Relaxed structures from a DFT study of one Fe atom on free-standing graphene with a single C vacancy whose 3 rim atoms are replaced by N

They can include metastable forms and reference structures, such as a clean host or a free molecule. Learned potentials proposed many of the starting structures, and made any amorphous part.

A slab (C68FeN3, net moment 1 μB), relaxed in r2SCAN+rVV10:
72
Lattice="14.7285 0 0 -7.3642 12.7552 0 0 0 14" pbc="T T F"
C -0.001 8.504 6.148
C 7.363 0.003 6.22
C -2.458 5.671 6.22
C -0.001 5.676 6.219
C 2.456 5.671 6.219
C -1.231 6.38 6.188
C 1.229 6.38 6.187
C 3.683 6.376 6.22
C 11.043 6.376 6.221
C -3.683 7.792 6.22
C -1.229 7.795 6.158
C 1.227 7.795 6.157
C 3.681 7.792 6.219
C -2.456 8.501 6.188
C 2.453 8.5 6.186
C -2.451 9.918 6.218
C -0.001 9.922 6.157
C 2.448 9.918 6.218
C -1.226 10.631 6.187
C 1.223 10.631 6.186
C -1.226 12.048 6.219
C 1.223 12.048 6.219
C 4.916 0.002 6.294
C 9.81 0.002 6.294
C 4.899 1.417 6.327
C 7.363 1.419 6.253
C 9.828 1.417 6.328
C 6.13 2.127 6.279
C 8.596 2.127 6.279
C 3.676 3.535 6.327
C 6.135 3.543 6.281
C 8.591 3.543 6.281
C 11.05 3.535 6.328
C 4.906 4.247 6.278
C 9.82 4.247 6.28
C -0.001 4.271 6.332
C 2.459 4.258 6.294
C 7.363 4.252 6.274
C 12.267 4.258 6.295
C 4.91 5.668 6.252
C 7.363 5.67 6.281
C 9.816 5.668 6.254
C 6.139 6.382 6.279
C 8.587 6.382 6.28
C 6.14 7.803 6.328
C 8.586 7.804 6.329
C 4.906 8.496 6.294
C 9.82 8.496 6.295
C -3.668 10.62 6.331
C 3.665 10.62 6.332
C 3.657 2.113 6.41
C 11.069 2.112 6.41
C -1.232 3.565 6.386
C 1.23 3.566 6.385
C 7.363 8.531 6.411
C -4.894 9.907 6.386
C 4.891 9.906 6.385
C -3.663 12.039 6.385
C 3.66 12.039 6.385
C 2.423 1.4 6.588
C 12.303 1.399 6.589
C -1.208 2.178 6.624
C 1.206 2.178 6.624
C 7.362 9.956 6.59
C -6.084 10.622 6.624
C 6.08 10.621 6.625
C -4.877 12.712 6.624
C 4.874 12.712 6.625
N 0 1.604 6.916
N -5.978 11.955 6.913
N 5.974 11.953 6.917
Fe 14.726 0.002 7.852

A slab (C68N3, net moment 1 μB), relaxed in r2SCAN+rVV10:
71
Lattice="14.7285 0 0 -7.3642 12.7552 0 0 0 14" pbc="T T F"
N -6.068 12.016 6.821
C -6.102 10.684 6.919
C -4.932 12.705 6.942
C 4.908 0.002 7.02
C 7.362 0.005 7.033
C 9.816 0 7.048
C 2.41 1.397 7
C 4.895 1.417 7.012
C 7.364 1.421 7.035
C 3.643 2.109 7.007
C 6.128 2.127 7.022
C 8.601 2.126 7.045
C 3.67 3.539 7.01
C 6.133 3.546 7.018
C 8.595 3.545 7.038
C 1.222 3.565 7.021
C 9.827 4.25 7.041
C -2.452 4.258 7.042
C -0.001 4.271 7.032
C 2.452 4.26 7.001
C 4.901 4.251 7.01
C 7.364 4.257 7.022
C -2.456 5.675 7.024
C -0.002 5.685 7.015
C 2.454 5.676 6.996
C 4.908 5.674 7
C 7.364 5.678 7.009
C 9.819 5.674 7.023
C -3.684 6.383 7.02
C -1.23 6.386 7.016
C 1.226 6.385 7
C 3.68 6.382 6.994
C 6.137 6.393 6.999
C 8.589 6.392 7.007
C -3.683 7.799 7.013
C -1.229 7.8 7.011
C 1.224 7.8 7.001
C 3.678 7.797 6.992
C 6.137 7.815 6.989
C 8.588 7.815 6.99
C -4.909 8.511 7.001
C -2.455 8.507 7.011
C -0.003 8.508 7.008
C 2.449 8.506 6.999
C 4.902 8.507 6.989
C 7.363 8.555 6.976
C -4.897 9.926 6.984
C -2.448 9.92 7.008
C -0.003 9.924 7.016
C 2.441 9.918 7.013
C 4.889 9.92 7.001
C 7.361 9.979 6.953
C -3.673 10.628 6.993
C -1.227 10.633 7.019
C 1.221 10.632 7.021
C 3.666 10.625 7.021
C 6.091 10.678 7.008
C -3.674 12.04 6.999
C 3.669 12.037 7.046
C -1.228 12.051 7.027
C 1.223 12.05 7.034
C 9.833 1.415 7.06
C 12.321 1.393 7.114
C -1.164 2.14 7.117
C 1.169 2.144 7.065
C 11.087 2.106 7.079
C 11.059 3.537 7.058
C -1.221 3.561 7.052
N 6.067 12.007 7.076
C 4.928 12.697 7.082
N 0.008 1.503 7.179
